Relaxed structures from a DFT study of an O vacancy holding one H in amorphous In-Ga-Zn oxide (In:Ga:Zn = 5:1:3)

They can include metastable forms and reference structures, such as a clean host or a free molecule. Learned potentials proposed many of the starting structures, and made any amorphous part.

A periodic cell (Ga8HIn40O95Zn24, charge -1), relaxed in HSE06:
168
Lattice="12.9704 0 0 0 12.9704 0 0 0 12.9704" pbc="T T T"
O 5.783 4.359 0.028
O 10.798 7.031 0.025
O 10.364 2.812 0.278
O 0.329 4.561 0.275
In 11.136 4.932 0.548
Zn 12.194 11.246 0.464
O 10.542 10.136 0.555
Zn 4.123 4.291 0.964
O 3.034 5.979 1.03
O 11.085 12.865 1.014
O 2.257 0.717 1.1
Zn 4.288 0.661 1.115
O 7.577 1.458 1.092
In 1.166 2.725 1.094
In 4.151 7.768 1.122
In 7.441 4.443 1.163
In 2.834 11.054 1.241
O 5.905 8.938 1.253
O 4.766 11.746 1.414
O 2.608 9.039 1.516
Zn 7.547 7.885 1.62
O 0.734 11.182 1.73
Zn 9.322 2.154 1.758
In 6.553 10.746 1.995
In 0.551 8.97 2.071
O 7.369 6.164 2.34
Ga 10.163 9.864 2.26
O 10.508 5.301 2.522
O 12.964 1.8 2.643
O 0.539 6.963 2.704
O 8.429 9.331 2.663
O 8.099 3.43 2.786
O 4.8 4.16 2.75
In 11.441 0.274 2.935
O 4.861 1.278 2.9
Zn 6.869 1.616 2.948
O 1.964 3.827 2.872
In 1.451 0.151 3.022
In 2.297 5.913 3.058
O 11.512 8.87 3.055
O 6.998 12.43 3.08
O 4.307 7.062 3.168
Zn 5.742 5.704 3.408
O 10.341 11.328 3.408
O 2.967 11.755 3.4
O 9.795 1.337 3.506
In 3.698 2.779 3.813
In 11.738 6.48 3.765
In 4.909 12.369 3.912
In 8.87 5.022 4.025
O 5.525 10.298 4.037
O 12.826 12.374 4.208
In 8.666 12.487 4.229
O 0.879 9.581 4.268
O 2.151 1.531 4.443
In 0.529 2.966 4.439
O 12.294 4.631 4.731
In 4.798 8.405 4.679
In 8.624 8.803 4.71
In 11.918 10.368 4.674
O 9.718 6.847 4.824
O 6.851 5.104 4.869
Zn 2.289 10.83 4.932
O 7.223 1.418 4.966
O 2.189 6.311 5.122
O 6.824 7.984 5.069
O 8.077 10.787 5.444
In 1.361 8.117 5.636
In 10.12 1.949 5.674
O 4.492 3.038 5.735
O 3.295 9.346 5.743
O 10.021 12.851 5.74
O 12.219 1.882 5.84
O 8.979 3.656 5.806
O 12.457 7.153 5.755
O 10.288 9.413 5.834
In 6.642 3.254 5.904
Zn 6.218 10.682 5.961
O 5.167 12.451 6.011
O 1.571 3.743 6.176
In 0.052 0.044 6.272
O 4.658 7.09 6.436
O 1.958 12.051 6.374
In 6.657 6.488 6.508
Zn 10.705 7.595 6.522
In 0.099 5.214 6.599
O 12.278 11.063 6.614
Zn 6.816 0.429 6.676
Zn 3.166 5.946 6.78
Ga 3.059 2.998 6.914
In 9.687 11.182 6.899
Zn 3.647 12.672 7.375
O 6.711 4.683 7.558
O 1.532 8.884 7.576
O 5.775 9.985 7.717
O 6.968 2.071 7.766
O 7.915 12.227 7.844
O 2.719 1.492 7.861
O 9.985 1.835 7.873
Zn 8.611 3.334 7.89
In 3.752 9.223 7.865
O 1.383 6.216 8.048
In 0.999 10.905 8.018
O 3.494 4.452 8.062
O 7.765 7.361 8.059
O 11.868 4.538 8.168
O 10.808 7.601 8.383
O 0.31 12.845 8.514
In 11.832 2.483 8.69
O 3.016 11.043 8.709
O 10.376 11.652 8.727
Zn 5.224 4.59 8.811
Zn 6.482 8.498 8.887
O 4.959 12.879 8.983
Ga 1.3 1.34 9.069
O 4.658 7.849 9.158
In 0.676 7.912 9.226
In 6.571 11.387 9.247
Zn 7.86 5.841 9.321
In 9.257 0.338 9.37
Zn 6.03 1.49 9.368
O 9.197 4.394 9.366
Zn 2.085 4.994 9.398
Zn 9.412 8.509 9.472
In 10.967 5.828 9.573
O 0.216 10.008 9.784
O 7.737 9.624 10.11
O 6.233 5.376 10.248
O 7.345 0.191 10.338
O 4.911 2.913 10.3
H 1.223 3.895 10.318
In 11.583 11.197 10.274
O 10.535 1.793 10.449
O 9.218 6.821 10.465
O 2.262 8.466 10.498
In 3.72 11.979 10.484
O 2.458 0.952 10.633
O 12.452 7.048 10.636
Ga 3.748 7.428 10.696
O 5.301 10.702 10.793
O 2.962 5.777 10.925
O 10.588 9.37 10.955
In 9.448 3.459 11.289
Ga 6.199 3.912 11.299
O 11.284 4.535 11.291
O 9.902 12.266 11.297
O 7.536 2.671 11.411
Zn 0.003 3.621 11.425
Ga 3.689 2.13 11.474
Zn 1.391 9.849 11.508
O 12.643 12.21 11.753
Ga 11.76 8.204 11.933
In 6.269 9.389 12.038
O 4.796 7.889 12.11
In 9.11 10.478 12.072
O 2.467 11.396 12.091
Zn 1.338 0.188 12.212
In 11.24 0.925 12.249
In 7.025 0.589 12.333
O 4.867 0.893 12.252
O 0.193 1.901 12.337
Ga 9.101 6.882 12.256
Zn 1.957 5.374 12.491
O 8.827 5.108 12.74
O 8.09 8.333 12.728
O 2.928 3.232 12.766
O 0.091 9.136 12.842
O 7.335 11.193 12.937

A periodic cell (Ga8HIn40O95Zn24, charge +1), relaxed in r2SCAN:
168
Lattice="12.9704 0 0 0 12.9704 0 0 0 12.9704" pbc="T T T"
O 10.781 7.027 0.025
O 5.79 4.222 0.078
O 10.383 2.77 0.202
O 0.306 4.518 0.188
Zn 12.173 11.213 0.419
In 11.141 4.913 0.503
O 10.536 10.054 0.503
Zn 4.102 4.377 0.919
O 11.008 12.811 0.936
O 2.954 6.018 0.981
O 2.277 0.701 1.111
O 7.557 1.59 1.062
In 1.132 2.708 1.079
In 7.514 4.334 1.14
In 4.079 7.798 1.113
Zn 4.325 0.75 1.163
O 5.87 8.942 1.244
In 2.827 11.159 1.24
O 2.595 9.141 1.494
O 4.774 11.826 1.501
Zn 7.497 7.859 1.643
Zn 9.363 2.116 1.695
O 0.679 11.259 1.746
In 6.556 10.755 1.981
In 0.577 9.021 2.108
Ga 10.191 9.741 2.217
O 7.349 6.106 2.297
O 10.518 5.328 2.488
O 12.868 1.774 2.607
O 8.427 9.309 2.652
O 8.138 3.409 2.843
O 4.387 4.436 2.844
In 11.41 0.198 2.863
O 4.914 1.395 2.934
O 1.785 3.775 2.891
O 0.742 7.068 2.945
In 1.376 0.139 3.006
Zn 6.972 1.62 2.988
O 11.535 8.766 3.035
O 7.018 12.49 3.041
In 2.432 5.81 3.107
O 4.276 7.143 3.176
O 9.732 1.244 3.411
Zn 5.715 5.747 3.371
O 10.387 11.229 3.353
O 2.945 11.809 3.438
In 11.755 6.548 3.706
In 3.554 2.758 3.781
In 4.91 12.41 3.876
In 8.856 5.072 4.018
O 5.581 10.363 4.025
In 8.689 12.325 4.166
O 0.845 9.739 4.293
O 12.767 12.459 4.292
In 0.367 2.934 4.434
O 2.014 1.494 4.498
In 4.824 8.501 4.641
O 12.272 4.689 4.711
In 8.654 8.8 4.724
O 6.78 5.143 4.848
O 9.73 6.89 4.83
In 11.903 10.466 4.767
O 7.409 1.437 5.04
O 6.828 7.962 4.997
Zn 2.275 10.959 4.998
O 2.181 6.195 5.284
In 9.778 1.881 5.537
In 1.415 8.133 5.455
O 8.064 10.732 5.469
O 4.482 3.063 5.627
O 12.489 7.224 5.726
O 3.262 9.418 5.678
O 10.038 12.768 5.664
O 8.928 3.754 5.804
In 6.592 3.291 5.862
O 10.345 9.463 5.894
O 11.951 1.978 5.985
Zn 6.206 10.724 5.991
O 5.182 12.488 5.998
O 1.476 3.57 6.239
In 0.116 0.233 6.306
In 0.327 5.328 6.41
In 6.654 6.541 6.503
O 4.647 7.26 6.493
Zn 10.739 7.592 6.504
O 1.964 12.16 6.503
Zn 6.817 0.453 6.7
O 12.367 11.223 6.734
Ga 3.114 3.044 6.85
Zn 3.235 6.056 6.941
In 9.637 11.212 6.96
Zn 3.691 12.717 7.396
O 1.572 8.729 7.528
O 6.728 4.738 7.574
O 6.768 2.115 7.749
O 5.775 9.948 7.717
O 9.604 1.782 7.776
In 3.784 9.126 7.814
O 2.984 1.594 7.931
Zn 8.43 3.407 7.874
In 1.046 10.769 7.941
O 7.885 12.196 7.861
O 3.559 4.477 8.025
O 7.793 7.403 8.076
O 12.024 4.377 8.215
O 1.313 6.01 8.201
In 11.529 2.269 8.295
O 10.808 7.544 8.365
O 0.213 1.022 8.455
H 12.883 4.396 8.676
O 2.993 10.95 8.705
O 10.525 11.898 8.659
Zn 5.249 4.568 8.856
Zn 6.449 8.457 8.936
O 4.931 12.807 8.983
Ga 1.685 1.896 9.227
In 0.707 7.819 9.235
O 4.653 7.754 9.181
O 9.266 4.425 9.279
Zn 7.854 5.843 9.319
In 6.533 11.337 9.27
In 9.15 0.338 9.412
Zn 5.924 1.466 9.37
Zn 2.086 4.594 9.437
Zn 9.352 8.463 9.415
In 10.939 5.86 9.624
O 0.235 10.027 9.732
O 7.731 9.611 10.118
O 7.249 0.166 10.34
O 10.609 1.779 10.297
O 4.907 2.913 10.334
O 6.266 5.347 10.291
In 11.527 11.146 10.253
O 9.18 6.82 10.483
In 3.682 11.928 10.473
O 2.239 8.382 10.559
O 2.542 0.951 10.682
O 12.425 7.061 10.668
Ga 3.712 7.303 10.696
O 5.247 10.623 10.805
O 2.882 5.636 10.858
O 10.547 9.348 10.896
In 9.497 3.434 11.201
O 11.355 4.491 11.212
O 7.598 2.635 11.333
Zn 0.057 3.526 11.31
Ga 6.241 3.861 11.323
O 9.828 12.256 11.276
Zn 1.396 9.818 11.505
Ga 3.742 2.128 11.569
O 12.621 12.184 11.697
Ga 11.725 8.236 11.956
In 6.216 9.311 12.041
O 4.779 7.759 12.11
In 9.055 10.438 12.058
O 2.426 11.393 12.086
Zn 1.326 0.165 12.172
In 11.235 0.891 12.172
O 4.909 0.888 12.31
O 0.215 1.856 12.284
Ga 9.07 6.872 12.282
In 7.044 0.529 12.37
Zn 1.889 5.389 12.459
O 8.866 5.066 12.705
O 8.062 8.33 12.745
O 2.918 3.227 12.81
O 0.073 9.178 12.845
O 7.305 11.228 12.937

A periodic cell (Ga8HIn40O95Zn24, charge +1), relaxed in HSE06:
168
Lattice="12.9704 0 0 0 12.9704 0 0 0 12.9704" pbc="T T T"
O 10.795 7.019 0.012
O 5.813 4.217 0.092
O 10.389 2.776 0.19
O 0.303 4.507 0.183
Zn 12.178 11.221 0.428
In 11.139 4.91 0.5
O 10.531 10.081 0.524
Zn 4.118 4.375 0.929
O 11.05 12.837 0.945
O 2.982 6.027 0.991
O 2.267 0.706 1.126
O 7.584 1.472 1.086
In 1.135 2.707 1.081
In 7.524 4.422 1.143
In 4.085 7.814 1.119
Zn 4.311 0.74 1.175
O 5.871 8.959 1.236
In 2.809 11.152 1.247
O 2.591 9.139 1.489
O 4.746 11.816 1.51
Zn 7.507 7.899 1.643
Zn 9.346 2.111 1.673
O 0.689 11.24 1.753
In 6.524 10.77 1.971
In 0.579 9.01 2.109
Ga 10.209 9.742 2.233
O 7.331 6.147 2.297
O 10.536 5.326 2.488
O 12.884 1.783 2.618
O 8.452 9.315 2.67
O 8.149 3.429 2.791
In 11.42 0.222 2.868
O 4.902 1.381 2.949
O 1.801 3.781 2.884
O 4.389 4.439 2.857
O 0.736 7.052 2.914
In 1.386 0.151 3.015
Zn 6.969 1.599 2.982
O 11.553 8.764 3.029
In 2.433 5.817 3.101
O 7.004 12.453 3.079
O 4.278 7.156 3.179
O 9.732 1.234 3.411
Zn 5.717 5.753 3.383
O 10.412 11.237 3.357
O 2.938 11.817 3.452
In 11.768 6.542 3.701
In 3.563 2.764 3.783
In 4.9 12.402 3.887
In 8.881 5.05 4.023
O 5.553 10.352 4.032
In 8.705 12.297 4.141
O 0.835 9.724 4.316
O 12.774 12.468 4.282
In 0.382 2.945 4.428
O 2.02 1.512 4.49
O 12.297 4.692 4.707
In 4.828 8.491 4.656
In 8.659 8.789 4.723
O 6.811 5.135 4.84
O 9.733 6.883 4.814
In 11.912 10.482 4.773
O 7.387 1.471 5.027
O 6.836 7.971 5.016
Zn 2.276 10.942 5.002
O 2.179 6.217 5.271
In 9.787 1.868 5.529
In 1.407 8.136 5.484
O 8.068 10.723 5.461
O 4.478 3.076 5.627
O 12.494 7.212 5.722
O 3.26 9.397 5.692
O 9.998 12.769 5.664
O 8.959 3.736 5.787
In 6.586 3.294 5.857
O 10.348 9.476 5.879
O 11.96 1.961 5.967
Zn 6.21 10.726 5.985
O 5.184 12.491 5.993
O 1.486 3.587 6.227
In 0.134 0.239 6.295
In 0.336 5.329 6.403
In 6.666 6.53 6.493
O 4.672 7.245 6.48
Zn 10.749 7.602 6.493
O 1.96 12.153 6.507
Zn 6.824 0.464 6.685
O 12.372 11.25 6.728
Ga 3.112 3.051 6.849
Zn 3.258 6.047 6.906
In 9.611 11.214 6.946
Zn 3.692 12.729 7.393
O 6.732 4.724 7.545
O 1.558 8.747 7.538
O 6.77 2.118 7.745
O 5.754 9.964 7.717
O 9.623 1.764 7.777
In 3.77 9.155 7.817
O 2.974 1.605 7.927
Zn 8.444 3.396 7.86
In 1.028 10.777 7.944
O 7.868 12.192 7.86
O 3.571 4.485 8.014
O 7.748 7.381 8.084
O 12.022 4.359 8.213
O 1.297 6.026 8.187
In 11.533 2.264 8.29
O 0.211 1.031 8.442
O 10.744 7.517 8.351
H 12.878 4.374 8.67
O 2.967 10.953 8.715
O 10.47 11.821 8.675
Zn 5.272 4.53 8.843
Zn 6.421 8.464 8.917
O 4.922 12.799 8.995
Ga 1.682 1.893 9.229
In 0.728 7.822 9.241
O 4.611 7.785 9.177
O 9.262 4.409 9.282
Zn 7.853 5.832 9.321
In 6.527 11.341 9.273
In 9.16 0.317 9.409
Zn 5.927 1.451 9.361
Zn 2.109 4.641 9.422
Zn 9.328 8.454 9.431
In 10.926 5.856 9.612
O 0.216 10.036 9.721
O 7.697 9.603 10.119
O 7.264 0.168 10.339
O 10.607 1.764 10.298
O 4.921 2.897 10.346
O 6.271 5.313 10.285
In 11.51 11.13 10.264
O 9.178 6.806 10.485
In 3.673 11.911 10.469
O 12.405 7.079 10.627
O 2.221 8.397 10.573
O 2.549 0.95 10.682
Ga 3.7 7.332 10.706
O 5.253 10.646 10.815
O 2.862 5.672 10.869
O 10.53 9.347 10.919
In 9.507 3.427 11.2
O 11.347 4.497 11.202
Zn 0.035 3.51 11.324
Ga 6.249 3.846 11.337
O 9.833 12.249 11.282
O 7.615 2.637 11.373
Zn 1.373 9.835 11.51
Ga 3.746 2.122 11.574
O 12.612 12.176 11.688
Ga 11.729 8.228 11.943
In 6.226 9.324 12.033
O 4.771 7.795 12.112
In 9.062 10.448 12.087
O 2.429 11.398 12.089
Zn 1.322 0.163 12.166
In 11.238 0.885 12.169
O 4.923 0.911 12.336
O 0.21 1.846 12.299
Ga 9.085 6.881 12.277
In 7.041 0.54 12.357
Zn 1.9 5.397 12.487
O 8.881 5.08 12.709
O 8.066 8.328 12.741
O 2.929 3.221 12.82
O 0.062 9.168 12.845
O 7.302 11.208 12.937

A periodic cell (Ga8HIn40O95Zn24, charge +1), relaxed in r2SCAN:
168
Lattice="12.9704 0 0 0 12.9704 0 0 0 12.9704" pbc="T T T"
O 10.814 7.03 0.035
O 5.794 4.259 0.088
O 10.404 2.788 0.234
O 0.331 4.532 0.172
Zn 12.181 11.216 0.421
In 11.172 4.92 0.513
O 10.547 10.061 0.517
Zn 4.099 4.408 0.915
O 10.998 12.805 0.934
In 1.167 2.71 1.024
O 2.954 6.045 0.986
O 2.298 0.693 1.112
O 7.574 1.601 1.078
In 7.517 4.348 1.148
In 4.091 7.82 1.118
Zn 4.349 0.754 1.161
O 5.891 8.95 1.24
In 2.832 11.186 1.249
O 2.613 9.166 1.507
O 4.784 11.832 1.53
Zn 7.517 7.861 1.629
Zn 9.374 2.143 1.722
O 0.686 11.269 1.751
In 6.579 10.763 1.987
In 0.595 9.043 2.118
Ga 10.188 9.764 2.229
O 7.364 6.119 2.313
O 12.869 1.763 2.52
O 10.564 5.323 2.514
O 8.429 9.311 2.652
O 1.784 3.801 2.842
O 4.385 4.456 2.847
In 11.408 0.185 2.857
O 4.915 1.406 2.938
O 8.139 3.428 2.856
In 1.385 0.166 3.021
Zn 6.971 1.626 2.989
O 0.759 7.102 2.978
O 11.544 8.797 3.048
O 7.031 12.498 3.047
In 2.438 5.829 3.123
O 4.284 7.159 3.183
O 9.766 1.277 3.432
Zn 5.718 5.763 3.378
O 10.368 11.246 3.373
O 2.943 11.84 3.472
In 11.769 6.574 3.733
In 3.56 2.777 3.768
In 4.923 12.412 3.88
In 8.856 5.103 4.016
O 5.597 10.37 4.031
In 8.692 12.393 4.205
In 0.305 2.972 4.268
O 0.859 9.729 4.317
O 12.773 12.451 4.276
O 1.977 1.594 4.48
O 12.353 4.731 4.734
In 4.826 8.517 4.651
In 8.644 8.829 4.729
O 9.732 6.91 4.832
In 11.908 10.445 4.752
O 6.784 5.165 4.854
O 7.41 1.424 5.035
O 6.827 7.989 5.034
Zn 2.257 10.972 5.022
O 2.157 6.118 5.301
In 1.423 8.088 5.449
O 8.076 10.776 5.476
In 9.866 1.927 5.562
O 4.51 3.084 5.616
O 3.263 9.431 5.68
O 10.092 12.806 5.686
O 12.034 2.038 5.827
O 8.927 3.761 5.797
O 12.475 7.239 5.752
In 6.644 3.302 5.851
O 10.335 9.474 5.888
Zn 6.218 10.733 5.997
O 5.172 12.494 6.009
In 12.958 0.228 6.312
O 1.488 3.508 6.43
In 6.641 6.55 6.521
O 4.63 7.266 6.497
Zn 10.719 7.618 6.522
O 1.903 12.21 6.505
In 0.172 5.334 6.569
Zn 6.817 0.453 6.703
O 12.331 11.211 6.733
H 0.949 2.795 6.815
Ga 3.292 3.039 6.948
Zn 3.183 6.113 6.995
In 9.67 11.228 6.961
Zn 3.678 12.697 7.413
O 1.573 8.761 7.511
O 6.728 4.74 7.578
O 6.789 2.116 7.744
O 5.795 9.96 7.726
O 9.688 1.816 7.78
In 3.798 9.136 7.815
Zn 8.431 3.391 7.896
In 1.048 10.785 7.92
O 7.916 12.22 7.863
O 2.996 1.593 7.972
O 3.585 4.503 8.057
O 7.809 7.398 8.082
O 11.973 4.513 8.153
O 1.418 6.091 8.162
O 0.197 1.259 8.362
O 10.858 7.594 8.379
In 11.502 2.535 8.463
O 3.013 10.989 8.669
O 10.551 11.897 8.67
Zn 5.265 4.655 8.89
Zn 6.479 8.472 8.94
O 4.961 12.821 8.99
O 4.68 7.756 9.178
In 0.722 7.857 9.224
Ga 1.692 1.959 9.276
O 9.265 4.387 9.307
Zn 7.907 5.847 9.325
In 6.569 11.355 9.275
In 9.196 0.358 9.401
Zn 5.955 1.479 9.379
Zn 2.005 4.638 9.428
Zn 9.399 8.463 9.432
In 11.026 5.828 9.566
O 0.257 10.063 9.725
O 7.765 9.619 10.122
O 7.289 0.191 10.339
O 10.598 1.803 10.342
O 4.934 2.926 10.339
O 6.313 5.374 10.316
In 11.539 11.149 10.272
O 9.256 6.8 10.472
O 2.275 8.442 10.519
In 3.707 11.931 10.467
O 2.558 0.955 10.685
O 12.479 7.06 10.668
Ga 3.719 7.329 10.69
O 2.86 5.675 10.848
O 5.272 10.623 10.792
O 10.578 9.347 10.918
In 9.496 3.465 11.248
O 11.37 4.492 11.221
Zn 0.091 3.559 11.273
Ga 6.252 3.879 11.337
O 9.851 12.261 11.278
O 7.603 2.65 11.383
Zn 1.413 9.835 11.509
Ga 3.773 2.127 11.564
O 12.638 12.196 11.709
Ga 11.762 8.223 11.952
In 6.236 9.316 12.039
O 4.78 7.778 12.111
In 9.074 10.446 12.064
O 2.454 11.402 12.085
Zn 1.345 0.167 12.166
In 11.253 0.91 12.193
O 0.232 1.87 12.246
O 4.935 0.884 12.31
Ga 9.112 6.877 12.266
In 7.076 0.552 12.37
Zn 1.881 5.453 12.455
O 8.882 5.083 12.729
O 8.082 8.322 12.734
O 2.957 3.22 12.811
O 0.097 9.182 12.846
O 7.321 11.234 12.939

A periodic cell (Ga8HIn40O95Zn24, charge +1), relaxed in HSE06:
168
Lattice="12.9704 0 0 0 12.9704 0 0 0 12.9704" pbc="T T T"
O 10.83 7.02 0.02
O 5.812 4.257 0.1
O 10.41 2.795 0.226
O 0.329 4.525 0.168
Zn 12.188 11.221 0.431
In 11.172 4.917 0.512
O 10.54 10.087 0.538
Zn 4.11 4.402 0.924
O 11.045 12.827 0.948
In 1.175 2.709 1.022
O 2.98 6.054 0.997
O 2.286 0.693 1.12
O 7.603 1.477 1.102
In 7.522 4.441 1.149
In 4.099 7.834 1.124
Zn 4.332 0.737 1.169
O 5.892 8.964 1.233
In 2.817 11.171 1.254
O 2.607 9.158 1.503
O 4.758 11.817 1.534
Zn 7.529 7.9 1.63
Zn 9.353 2.143 1.703
O 0.7 11.244 1.756
In 6.551 10.772 1.98
In 0.594 9.031 2.121
Ga 10.202 9.777 2.248
O 7.352 6.162 2.32
O 12.887 1.771 2.522
O 10.581 5.322 2.514
O 8.449 9.323 2.671
O 8.143 3.452 2.8
O 1.801 3.809 2.832
In 11.415 0.214 2.869
O 4.897 1.389 2.947
O 4.389 4.457 2.858
O 0.742 7.081 2.935
In 1.395 0.176 3.022
Zn 6.959 1.606 2.978
O 11.558 8.808 3.05
In 2.437 5.839 3.117
O 7.012 12.46 3.082
O 4.287 7.171 3.184
O 9.762 1.274 3.433
Zn 5.719 5.769 3.391
O 10.386 11.264 3.38
O 2.936 11.848 3.481
In 11.78 6.567 3.731
In 3.572 2.782 3.768
In 4.913 12.402 3.891
In 8.874 5.085 4.016
O 5.567 10.356 4.038
In 8.699 12.381 4.184
In 0.322 2.982 4.25
O 0.849 9.707 4.341
O 12.784 12.455 4.26
O 1.984 1.612 4.468
O 12.382 4.732 4.733
In 4.829 8.503 4.668
In 8.648 8.822 4.729
O 6.812 5.158 4.848
O 9.735 6.905 4.812
In 11.915 10.464 4.755
O 7.365 1.453 5.011
Zn 2.26 10.952 5.019
O 6.835 7.999 5.058
O 2.165 6.148 5.278
In 1.414 8.088 5.485
O 8.08 10.771 5.468
In 9.897 1.921 5.56
O 4.503 3.094 5.616
O 3.263 9.41 5.695
O 10.044 12.815 5.687
O 12.052 2.011 5.761
In 6.642 3.302 5.843
O 8.948 3.736 5.774
O 12.478 7.221 5.754
O 10.339 9.49 5.873
Zn 6.221 10.732 5.991
O 5.172 12.491 6.005
In 0.028 0.243 6.29
O 1.483 3.514 6.442
In 6.647 6.537 6.514
O 4.65 7.251 6.49
Zn 10.726 7.633 6.509
O 1.906 12.199 6.506
In 0.161 5.326 6.576
Zn 6.821 0.461 6.684
O 12.337 11.251 6.723
H 0.943 2.808 6.826
Ga 3.284 3.043 6.945
In 9.647 11.235 6.944
Zn 3.194 6.106 6.97
Zn 3.683 12.7 7.414
O 6.736 4.723 7.549
O 1.561 8.778 7.522
O 6.797 2.115 7.74
O 5.779 9.975 7.727
O 9.722 1.805 7.785
In 3.789 9.164 7.815
Zn 8.447 3.377 7.881
In 1.031 10.792 7.918
O 7.901 12.218 7.864
O 2.992 1.598 7.965
O 3.598 4.504 8.046
O 1.414 6.107 8.139
O 7.762 7.374 8.092
O 11.962 4.508 8.152
O 0.195 1.285 8.339
O 10.79 7.57 8.365
In 11.502 2.541 8.505
O 2.991 10.992 8.676
O 10.496 11.822 8.686
Zn 5.292 4.605 8.872
Zn 6.452 8.478 8.925
O 4.956 12.81 9.005
O 4.638 7.792 9.177
In 0.752 7.859 9.234
Ga 1.694 1.954 9.273
O 9.262 4.368 9.312
Zn 7.905 5.833 9.329
In 6.566 11.357 9.278
In 9.206 0.337 9.398
Zn 5.962 1.462 9.371
Zn 2.031 4.672 9.414
Zn 9.373 8.456 9.448
In 11.012 5.83 9.554
O 0.241 10.073 9.713
O 7.735 9.612 10.124
O 7.307 0.192 10.341
O 6.314 5.339 10.309
In 11.524 11.133 10.281
O 10.594 1.789 10.353
O 4.948 2.908 10.35
O 9.252 6.787 10.474
O 2.259 8.456 10.542
In 3.7 11.911 10.463
O 12.462 7.078 10.627
O 2.565 0.95 10.683
Ga 3.709 7.355 10.701
O 5.28 10.643 10.803
O 2.833 5.712 10.858
O 10.563 9.347 10.939
O 11.361 4.497 11.208
Zn 0.074 3.55 11.293
In 9.502 3.463 11.254
O 9.858 12.255 11.286
O 7.618 2.653 11.428
Ga 6.258 3.864 11.351
Zn 1.388 9.854 11.514
Ga 3.776 2.116 11.568
O 12.632 12.187 11.7
Ga 11.767 8.215 11.938
In 6.246 9.329 12.035
O 4.776 7.809 12.114
In 9.082 10.456 12.09
O 2.458 11.406 12.088
Zn 1.342 0.164 12.161
In 11.258 0.903 12.197
O 4.949 0.902 12.331
O 0.229 1.861 12.259
Ga 9.127 6.886 12.262
In 7.073 0.557 12.36
Zn 1.885 5.472 12.484
O 8.897 5.098 12.732
O 8.088 8.319 12.73
O 2.967 3.21 12.818
O 0.086 9.172 12.845
O 7.318 11.21 12.939
